Relaxed structures: Cu(001) on HfO2(111) (baddeleyite structure)

The metal film is strained to fit the substrate, and the learned potential PET-MAD placed it. DFT then relaxed the substrate's upper half and the film's two nearest planes, with the rest of the film rigid.

The substrate's slab alone (24 Hf and 48 O atoms), relaxed in r2SCAN+rVV10:
72
Lattice="4.1654 6.7019 0 -10.3679 6.7019 0 0 0 25.8709" pbc="T T F"
O -3.96 3.54 5.5
O -7.062 10.242 5.5
O -1.061 2.864 5.762
O -6.254 5.406 5.832
O 1.013 5.406 5.832
O -4.162 9.566 5.762
O -2.455 6.222 6.024
O -5.556 12.924 6.024
Hf -4.305 5.239 6.432
Hf 2.962 5.24 6.432
Hf -0.739 4.831 6.505
Hf -3.841 11.533 6.505
Hf -2.942 2.302 6.684
Hf -6.043 9.004 6.684
Hf 0.366 1.568 6.77
Hf -2.735 8.27 6.77
O -4.638 7.376 7.08
O 2.629 7.376 7.08
O -7.951 8.268 7.152
O -0.684 8.268 7.152
O -2.656 4.088 7.614
O -5.757 10.79 7.614
O 0.294 3.426 7.744
O -2.807 10.128 7.744
O -7.76 5.786 8.302
O -0.493 5.786 8.302
O -4.828 5.121 8.471
O 2.439 5.121 8.471
O 0.431 0.906 8.705
O -2.671 7.608 8.705
O -6.028 8.54 8.887
O 1.239 8.54 8.887
Hf -4.538 7.081 9.336
Hf 2.729 7.081 9.336
Hf -7.93 7.572 9.251
Hf -0.664 7.572 9.251
Hf -6.686 4.411 9.484
Hf 0.58 4.411 9.484
Hf -3.291 3.911 9.625
Hf -6.392 10.613 9.625
O -8.248 9.639 9.939
O -0.981 9.639 9.939
O -1.277 3.876 10.133
O -4.378 10.578 10.133
O -6.395 6.367 10.354
O 0.872 6.367 10.354
O -3.463 5.709 10.532
O -6.565 12.411 10.532
O -1.146 1.36 11.09
O -4.248 8.062 11.09
O -8.567 7.399 11.213
O -1.3 7.399 11.213
O -3.259 3.23 11.7
O 0.701 4.105 11.739
O -6.36 9.932 11.7
O -2.4 10.807 11.739
Hf -1.201 3.216 12.067
Hf -8.269 9.178 12.145
Hf -1.002 9.178 12.145
Hf -4.302 9.918 12.067
Hf -3.21 6.659 12.323
Hf 4.056 6.659 12.323
Hf -6.906 6.244 12.393
Hf 0.361 6.244 12.393
O -1.483 5.262 12.806
O -4.584 11.964 12.806
O -4.96 6.079 13.001
O 2.307 6.079 13.001
O 0.22 1.923 13.073
O -2.882 8.625 13.073
O -7.25 7.942 13.326
O 0.017 7.942 13.326

The strained film alone (60 Cu atoms), relaxed in r2SCAN+rVV10:
60
Lattice="4.1654 6.7019 0 -10.3679 6.7019 0 0 0 25.8709" pbc="T T F"
Cu 0.25 2.805 15.57
Cu -1.824 4.145 15.57
Cu 1.638 5.039 15.57
Cu -3.898 5.486 15.57
Cu -0.436 6.379 15.57
Cu -5.971 6.826 15.57
Cu 3.026 7.273 15.57
Cu -2.509 7.72 15.57
Cu -8.045 8.166 15.57
Cu 0.953 8.613 15.57
Cu -4.583 9.06 15.57
Cu -1.121 9.954 15.57
Cu -6.656 10.4 15.57
Cu -3.194 11.294 15.57
Cu -5.268 12.634 15.57
Cu 0.592 1.018 17.268
Cu -1.481 2.358 17.268
Cu 1.981 3.252 17.268
Cu -3.555 3.698 17.268
Cu -0.093 4.592 17.268
Cu -5.629 5.039 17.268
Cu 3.369 5.486 17.268
Cu -2.167 5.932 17.268
Cu -7.702 6.379 17.268
Cu 1.296 6.826 17.268
Cu -4.24 7.273 17.268
Cu -0.778 8.166 17.268
Cu -6.314 8.613 17.268
Cu -2.852 9.507 17.268
Cu -4.925 10.847 17.268
Cu 0.25 2.805 19.034
Cu -1.823 4.146 19.034
Cu 1.639 5.039 19.034
Cu -3.897 5.486 19.034
Cu -0.435 6.38 19.034
Cu -5.97 6.826 19.034
Cu 3.027 7.273 19.034
Cu -2.508 7.72 19.034
Cu -8.044 8.167 19.034
Cu 0.954 8.614 19.034
Cu -4.582 9.06 19.034
Cu -1.12 9.954 19.034
Cu -6.655 10.401 19.034
Cu -3.193 11.294 19.034
Cu -5.267 12.635 19.034
Cu 0.593 1.018 20.814
Cu -1.481 2.359 20.814
Cu 1.981 3.252 20.814
Cu -3.554 3.699 20.814
Cu -0.092 4.593 20.814
Cu -5.628 5.039 20.814
Cu 3.37 5.486 20.814
Cu -2.166 5.933 20.814
Cu -7.701 6.38 20.814
Cu 1.296 6.827 20.814
Cu -4.239 7.273 20.814
Cu -0.777 8.167 20.814
Cu -6.313 8.614 20.814
Cu -2.851 9.507 20.814
Cu -4.924 10.848 20.814
